Relaxed structures: Pnma Cr3C(010) on P-6m2 WC(11-20)

2 cells of Cr3C(010) on 3 of WC(11-20), with [100] along [1-100]; the film is strained by −3.0% and −4.9% in the plane and +4.5% along its normal. The learned potential PET-MAD placed the film on the substrate, for up to three pairs of terminations. DFT then relaxed up to 6 Å on each side of the interface, with the rest of the substrate held and the rest of the film rigid, and the same atoms of each slab alone.

The interface (40 C, 48 Cr and 24 W atoms), relaxed in r2SCAN+rVV10:
112
Lattice="0 5.0315 0 -8.4986 0 0 0 0 38.4" pbc="T T F"
C -7.081 0.961 7.234
C -4.248 0.961 7.234
C -1.415 0.961 7.234
W -5.666 2.423 7.202
W -2.833 2.423 7.202
W 0 2.423 7.202
W -5.665 0.006 8.499
W -2.832 0.006 8.499
W 0.001 0.006 8.499
C -7.083 3.365 8.53
C -4.25 3.365 8.53
C -1.417 3.365 8.53
C -7.084 0.836 10
C -4.251 0.836 10
C -1.418 0.836 10
W -5.666 2.526 10
W -2.833 2.526 10
W 0 2.526 10
W -8.498 0 11.444
W -5.665 0 11.444
W -2.832 0 11.444
C -7.084 3.351 11.449
C -4.252 3.351 11.449
C -1.419 3.351 11.449
C -7.081 0.841 12.886
C -4.244 0.842 12.893
C -1.42 0.839 12.894
W -5.664 2.516 12.903
W -2.833 2.517 12.91
W -0.002 2.514 12.898
W -5.661 0 14.33
W -0.002 0.001 14.318
C -7.084 3.352 14.345
W -2.833 0 14.356
C -4.243 3.359 14.365
C -1.425 3.354 14.358
C -1.428 0.837 15.803
C -7.058 0.865 15.76
C -4.239 0.868 15.823
W -5.665 2.531 15.809
W -0.011 2.497 15.815
W -2.838 2.528 15.852
W -8.449 4.964 17.107
C -7.107 3.305 17.249
W -5.72 5.011 17.164
C -1.423 3.365 17.308
C -4.241 3.467 17.264
W -2.767 5.023 17.28
Cr -4.366 1.864 18.336
Cr -0.13 2.473 18.527
Cr -6.632 3.278 19.211
Cr -4.566 4.339 19.24
Cr -0.594 0.25 19.266
Cr -2.009 3.319 19.53
Cr -6.769 0.822 19.614
Cr -2.714 0.912 19.783
Cr -4.732 1.704 20.848
C -7.074 2.309 20.967
Cr -8.15 4.016 21.003
C -5.579 4.888 21.014
Cr -0.471 1.606 21.059
C -1.545 4.802 21.069
C -2.859 2.341 21.18
Cr -3.697 4.154 21.222
Cr -6.796 0.817 22.234
Cr -5.982 3.35 22.212
Cr -2.537 0.86 22.438
Cr -1.673 3.338 22.409
Cr -4.704 0.172 23.134
Cr -0.39 0.154 23.153
Cr -8.058 2.666 23.174
Cr -3.87 2.662 23.155
C -7.783 1.171 24.459
C -3.534 1.171 24.459
Cr -5.922 1.904 24.455
Cr -1.673 1.904 24.455
C -4.979 3.684 24.455
C -0.729 3.684 24.455
Cr -6.836 4.42 24.456
Cr -2.587 4.42 24.456
Cr -4.7 0.162 25.771
Cr -0.451 0.162 25.771
Cr -8.06 2.679 25.771
Cr -3.811 2.679 25.771
Cr -6.825 0.881 26.566
Cr -2.576 0.881 26.566
Cr -5.935 3.396 26.568
Cr -1.685 3.396 26.568
Cr -4.699 1.631 27.892
Cr -0.45 1.631 27.892
C -7.107 2.388 27.885
C -2.857 2.388 27.885
Cr -8.062 4.148 27.893
Cr -3.812 4.148 27.893
C -5.654 4.903 27.886
C -1.405 4.903 27.886
Cr -6.801 0.874 29.181
Cr -2.552 0.874 29.181
Cr -5.959 3.389 29.18
Cr -1.71 3.389 29.18
Cr -4.693 0.202 30.049
Cr -0.443 0.202 30.049
Cr -8.071 2.718 30.05
Cr -3.822 2.718 30.05
C -7.648 1.155 31.111
C -3.399 1.155 31.111
C -5.116 3.671 31.112
C -0.867 3.671 31.112
Cr -5.874 1.869 31.192
Cr -1.625 1.869 31.192
Cr -6.891 4.382 31.189
Cr -2.641 4.382 31.189

The strained slab of Pnma Cr3C(010) alone (16 C and 48 Cr atoms), relaxed in r2SCAN+rVV10:
64
Lattice="0 5.0315 0 -8.4986 0 0 0 0 25.6" pbc="T T F"
Cr -8.347 4.908 6.525
Cr -4.099 4.907 6.527
Cr -8.315 2.376 6.77
Cr -4.066 2.373 6.77
Cr -6.601 0.769 7.346
Cr -2.35 0.769 7.343
Cr -6.026 3.421 7.386
Cr -1.777 3.421 7.384
C -7.102 2.298 8.649
C -2.849 2.297 8.647
Cr -8.139 4.075 8.635
Cr -3.888 4.074 8.636
Cr -4.703 1.527 8.706
Cr -0.456 1.527 8.706
C -5.704 4.803 8.853
C -1.456 4.802 8.853
Cr -6.877 0.801 9.992
Cr -2.627 0.801 9.992
Cr -6.043 3.282 10.024
Cr -1.794 3.281 10.025
Cr -4.744 0.096 10.829
Cr -0.494 0.096 10.829
Cr -8.167 2.619 10.834
Cr -3.918 2.619 10.835
C -7.857 1.119 12.136
C -3.608 1.119 12.136
Cr -5.996 1.852 12.131
Cr -1.747 1.852 12.131
C -5.053 3.631 12.132
C -0.803 3.631 12.132
Cr -6.91 4.367 12.133
Cr -2.661 4.367 12.133
Cr -4.775 0.11 13.448
Cr -0.525 0.11 13.448
Cr -8.134 2.627 13.447
Cr -3.885 2.627 13.447
Cr -6.899 0.829 14.243
Cr -2.65 0.829 14.243
Cr -6.009 3.344 14.245
Cr -1.76 3.344 14.245
Cr -4.773 1.579 15.568
Cr -0.524 1.579 15.568
C -7.181 2.336 15.561
C -2.931 2.336 15.561
Cr -8.136 4.096 15.569
Cr -3.886 4.096 15.569
C -5.728 4.851 15.563
C -1.479 4.851 15.563
Cr -6.876 0.822 16.858
Cr -2.626 0.822 16.858
Cr -6.033 3.337 16.857
Cr -1.784 3.337 16.857
Cr -4.767 0.149 17.726
Cr -0.517 0.149 17.726
Cr -8.146 2.666 17.726
Cr -3.896 2.666 17.726
C -7.722 1.103 18.788
C -3.473 1.103 18.788
C -5.19 3.619 18.789
C -0.941 3.619 18.789
Cr -5.948 1.817 18.869
Cr -1.699 1.817 18.869
Cr -6.965 4.33 18.865
Cr -2.715 4.33 18.865

The interface (40 C, 48 Cr and 24 W atoms), relaxed in r2SCAN+rVV10:
112
Lattice="0 5.0315 0 -8.4986 0 0 0 0 38.4" pbc="T T F"
C -7.081 0.961 7.104
C -4.248 0.961 7.104
C -1.415 0.961 7.104
W -5.666 2.423 7.071
W -2.833 2.423 7.071
W 0 2.423 7.071
W -5.665 0.006 8.368
W -2.832 0.006 8.368
W 0.001 0.006 8.368
C -7.083 3.365 8.399
C -4.25 3.365 8.399
C -1.417 3.365 8.399
C -7.084 0.836 9.869
C -4.251 0.836 9.869
C -1.418 0.836 9.869
W -5.666 2.526 9.869
W -2.833 2.526 9.869
W 0 2.526 9.869
W -8.498 0 11.313
W -5.665 0 11.313
W -2.832 0 11.313
C -7.084 3.351 11.318
C -4.252 3.351 11.318
C -1.419 3.351 11.318
C -7.079 0.84 12.758
C -4.245 0.844 12.765
C -1.422 0.84 12.763
W -5.666 2.516 12.771
W -2.834 2.516 12.768
W -0.001 2.514 12.768
W -5.665 0 14.206
W -2.831 0.011 14.226
C -7.087 3.353 14.214
C -4.248 3.364 14.221
C -1.418 3.358 14.205
W -8.498 5.026 14.2
C -7.075 0.826 15.655
C -1.432 0.842 15.675
C -4.231 0.882 15.712
W -8.49 2.508 15.675
W -5.663 2.527 15.677
W -2.827 2.541 15.675
C -1.417 3.397 16.966
C -4.262 3.45 17.047
C -7.115 3.375 17.109
W -5.69 4.995 17.052
W -0.034 4.982 17.059
W -2.779 5.025 17.172
Cr -4.26 1.805 18.017
Cr -7.36 1.898 18.38
Cr -2.016 2.792 18.638
Cr -6.995 4.191 18.994
C -2.695 4.456 19.327
Cr -0.92 0.349 19.519
Cr -5.458 0.817 19.718
Cr -4.539 3.463 19.664
C -6.393 2.48 20.096
Cr -0.061 2.861 20.238
Cr -3.321 0.961 20.347
C -1.714 1.939 20.389
C -7.991 4.729 20.544
Cr -2.563 3.586 21.096
Cr -6.491 3.893 21.444
Cr -7.392 1.31 21.453
Cr -5.153 2.034 21.974
Cr -4.478 4.646 22.075
Cr -1.227 1.91 22.29
Cr -0.357 4.459 22.259
Cr -2.475 0.246 23.35
Cr -7.442 2.757 23.432
Cr -3.377 2.751 23.449
C -5.557 3.488 23.395
Cr -6.574 0.235 23.505
C -8.41 1.001 23.503
C -4.323 0.987 23.532
C -1.55 3.51 23.522
Cr -5.433 1.997 24.785
Cr -1.183 1.997 24.785
Cr -4.543 4.512 24.784
Cr -0.294 4.512 24.784
Cr -7.558 1.278 25.58
Cr -3.308 1.278 25.58
Cr -6.667 3.795 25.582
Cr -2.418 3.795 25.582
Cr -5.445 0.525 26.887
Cr -1.195 0.525 26.887
C -6.395 2.293 26.903
C -2.145 2.293 26.903
Cr -4.53 3.039 26.884
Cr -0.281 3.039 26.884
C -7.829 4.807 26.902
C -3.579 4.807 26.902
Cr -7.559 1.288 28.212
Cr -3.31 1.288 28.212
Cr -6.665 3.802 28.217
Cr -2.416 3.802 28.217
Cr -5.441 1.956 28.998
Cr -1.191 1.956 28.998
Cr -4.538 4.477 28.995
Cr -0.289 4.477 28.995
C -4.268 0.972 30.294
C -0.019 0.972 30.294
C -5.723 3.495 30.274
C -1.474 3.495 30.274
Cr -6.665 0.221 30.399
Cr -2.415 0.221 30.399
Cr -7.567 2.732 30.399
Cr -3.318 2.732 30.399
Cr -5.561 1.913 31.44
Cr -1.312 1.913 31.44
Cr -4.432 4.409 31.441
Cr -0.182 4.409 31.441

The strained slab of Pnma Cr3C(010) alone (16 C and 48 Cr atoms), relaxed in r2SCAN+rVV10:
64
Lattice="0 5.0315 0 -8.4986 0 0 0 0 25.92" pbc="T T F"
Cr -7.913 1.517 6.742
Cr -6.855 4.129 6.749
Cr -3.63 1.579 6.763
Cr -2.609 4.095 6.765
Cr -5.736 0.781 7.822
Cr -1.439 0.773 7.796
Cr -4.797 3.285 7.807
Cr -0.478 3.267 7.834
C -3.895 0.018 7.948
C -2.337 2.536 7.937
C -6.661 2.551 7.929
C -8.107 0.02 7.992
Cr -3.542 1.542 9.221
Cr -2.681 4.054 9.213
Cr -7.79 1.542 9.258
Cr -6.924 4.053 9.253
Cr -5.659 2.233 9.981
Cr -1.422 2.237 9.975
Cr -0.57 4.745 9.977
Cr -4.802 4.753 9.975
Cr -6.926 0.466 11.312
Cr -2.663 0.473 11.307
C -4.518 1.224 11.313
C -0.285 1.222 11.307
Cr -7.807 2.984 11.313
Cr -3.561 2.99 11.306
C -5.949 3.739 11.308
C -1.708 3.737 11.313
Cr -5.684 2.233 12.613
Cr -1.435 2.233 12.613
Cr -4.794 4.748 12.613
Cr -0.545 4.748 12.613
Cr -7.809 1.514 13.409
Cr -3.559 1.514 13.409
Cr -6.918 4.031 13.411
Cr -2.669 4.031 13.411
C -8.08 0.012 14.731
C -3.831 0.012 14.731
Cr -5.696 0.761 14.715
Cr -1.446 0.761 14.715
C -6.646 2.53 14.732
C -2.396 2.53 14.732
Cr -4.782 3.276 14.713
Cr -0.532 3.276 14.713
Cr -7.81 1.524 16.041
Cr -3.561 1.524 16.041
Cr -6.916 4.038 16.045
Cr -2.667 4.038 16.045
Cr -5.692 2.192 16.827
Cr -1.442 2.192 16.827
Cr -4.79 4.713 16.824
Cr -0.54 4.713 16.824
C -4.519 1.208 18.122
C -0.27 1.208 18.122
C -5.974 3.731 18.103
C -1.725 3.731 18.103
Cr -6.916 0.457 18.228
Cr -2.667 0.457 18.228
Cr -7.818 2.968 18.228
Cr -3.569 2.968 18.228
Cr -5.812 2.149 19.269
Cr -1.563 2.149 19.269
Cr -4.683 4.645 19.27
Cr -0.433 4.645 19.27

The interface (40 C, 48 Cr and 24 W atoms), relaxed in r2SCAN+rVV10:
112
Lattice="0 5.0315 0 -8.4986 0 0 0 0 38.4" pbc="T T F"
C -7.081 0.961 7.11
C -4.248 0.961 7.11
C -1.415 0.961 7.11
W -5.666 2.423 7.077
W -2.833 2.423 7.077
W 0 2.423 7.077
W -5.665 0.006 8.374
W -2.832 0.006 8.374
W 0.001 0.006 8.374
C -7.083 3.365 8.406
C -4.25 3.365 8.406
C -1.417 3.365 8.406
C -7.084 0.836 9.875
C -4.251 0.836 9.875
C -1.418 0.836 9.875
W -5.666 2.526 9.875
W -2.833 2.526 9.875
W 0 2.526 9.875
W -8.498 0 11.32
W -5.665 0 11.32
W -2.832 0 11.32
C -7.084 3.351 11.324
C -4.252 3.351 11.324
C -1.419 3.351 11.324
C -7.08 0.842 12.768
C -4.256 0.842 12.762
C -1.415 0.844 12.761
W -5.669 2.514 12.788
W -2.835 2.514 12.775
W 0 2.515 12.784
W -8.497 0 14.208
C -4.265 3.345 14.238
C -1.411 3.345 14.236
W -5.672 5.025 14.213
W -2.837 5.03 14.185
C -7.077 3.346 14.256
C -4.269 0.836 15.647
C -1.402 0.875 15.631
C -7.101 0.839 15.671
W -8.495 2.524 15.726
W -2.844 2.514 15.689
W -5.681 2.517 15.763
W -2.81 4.99 16.971
C -4.199 3.433 17.095
C -1.463 3.355 17.141
W -5.655 5.013 17.096
W -0.056 5.014 17.055
C -7.07 3.428 17.205
Cr -2.936 2.28 18.459
Cr -6.727 1.969 18.713
C -2.092 0.55 18.876
Cr -7.484 4.396 19.077
Cr -3.925 4.582 19.088
Cr -1.438 3.747 19.246
C -5.782 0.229 19.254
C -8.359 2.726 19.327
C -4.464 2.766 19.434
Cr -0.521 1.095 19.869
Cr -4.718 1.263 20.521
Cr -5.641 3.708 20.565
Cr -2.524 0.444 21
Cr -3.281 3.104 21.103
Cr -6.874 0.598 21.175
Cr -7.777 2.973 21.192
Cr -1.349 2.301 22.339
Cr -0.455 4.802 22.311
C -3.612 1.56 22.352
Cr -5.518 2.314 22.53
C -6.566 4.065 22.48
C -2.288 4.103 22.537
Cr -4.664 4.821 22.516
C -8.03 1.538 22.585
Cr -3.407 3.026 23.733
Cr -6.845 0.52 23.765
Cr -2.557 0.586 23.761
Cr -7.716 3.085 23.802
Cr -4.69 1.21 24.571
Cr -0.441 1.21 24.571
Cr -5.581 3.728 24.569
Cr -1.332 3.728 24.569
C -5.859 0.205 25.886
C -1.609 0.205 25.886
Cr -6.803 1.986 25.884
Cr -2.554 1.986 25.884
C -4.415 2.719 25.889
C -0.166 2.719 25.889
Cr -7.717 4.5 25.888
Cr -3.468 4.5 25.888
Cr -4.709 1.221 27.188
Cr -0.46 1.221 27.188
Cr -5.562 3.736 27.189
Cr -1.313 3.736 27.189
Cr -6.835 0.519 28.002
Cr -2.586 0.519 28.002
Cr -7.684 3.033 28.004
Cr -3.434 3.033 28.004
C -7.957 1.529 29.309
C -3.708 1.529 29.309
Cr -5.598 2.278 29.318
Cr -1.348 2.278 29.318
C -6.562 4.045 29.308
C -2.312 4.045 29.308
Cr -4.672 4.796 29.317
Cr -0.423 4.796 29.317
Cr -6.705 0.519 30.637
Cr -2.456 0.519 30.637
Cr -7.811 3.036 30.638
Cr -3.561 3.036 30.638
Cr -4.498 1.025 31.322
Cr -0.249 1.025 31.322
Cr -5.764 3.539 31.321
Cr -1.515 3.539 31.321

The strained slab of Pnma Cr3C(010) alone (16 C and 48 Cr atoms), relaxed in r2SCAN+rVV10:
64
Lattice="0 5.0315 0 -8.4986 0 0 0 0 25.6" pbc="T T F"
Cr -2.593 1.981 6.734
Cr -7.823 4.497 6.735
C -6.052 0.164 6.843
C -1.846 0.171 6.796
Cr -6.797 1.977 6.764
C -4.364 2.679 6.843
C -0.071 2.687 6.796
Cr -3.618 4.492 6.764
Cr -0.551 1.123 7.844
Cr -1.365 3.639 7.845
Cr -4.787 1.128 7.933
Cr -5.628 3.644 7.933
Cr -6.943 0.468 8.778
Cr -2.669 0.465 8.779
Cr -7.745 2.98 8.779
Cr -3.472 2.984 8.777
C -8.05 1.482 10.124
C -3.808 1.473 10.099
Cr -5.645 2.215 10.072
Cr -1.387 2.228 10.051
C -6.607 3.989 10.1
C -2.365 3.997 10.124
Cr -4.77 4.731 10.072
Cr -0.529 4.744 10.051
Cr -6.914 0.458 11.396
Cr -2.658 0.476 11.403
Cr -7.757 2.991 11.403
Cr -3.501 2.974 11.395
Cr -4.762 1.139 12.191
Cr -0.512 1.139 12.191
Cr -5.652 3.657 12.189
Cr -1.403 3.657 12.189
C -5.93 0.134 13.506
C -1.681 0.134 13.506
Cr -6.874 1.915 13.505
Cr -2.625 1.915 13.505
C -4.487 2.648 13.509
C -0.237 2.648 13.509
Cr -7.789 4.429 13.508
Cr -3.539 4.429 13.508
Cr -4.78 1.15 14.809
Cr -0.531 1.15 14.809
Cr -5.633 3.665 14.809
Cr -1.384 3.665 14.809
Cr -6.906 0.448 15.623
Cr -2.657 0.448 15.623
Cr -7.755 2.962 15.625
Cr -3.506 2.962 15.625
C -8.029 1.458 16.93
C -3.779 1.458 16.93
Cr -5.669 2.207 16.939
Cr -1.42 2.207 16.939
C -6.633 3.974 16.929
C -2.384 3.974 16.929
Cr -4.744 4.725 16.937
Cr -0.494 4.725 16.937
Cr -6.776 0.448 18.257
Cr -2.527 0.448 18.257
Cr -7.882 2.965 18.259
Cr -3.633 2.965 18.259
Cr -4.57 0.954 18.942
Cr -0.32 0.954 18.942
Cr -5.836 3.468 18.941
Cr -1.586 3.468 18.941
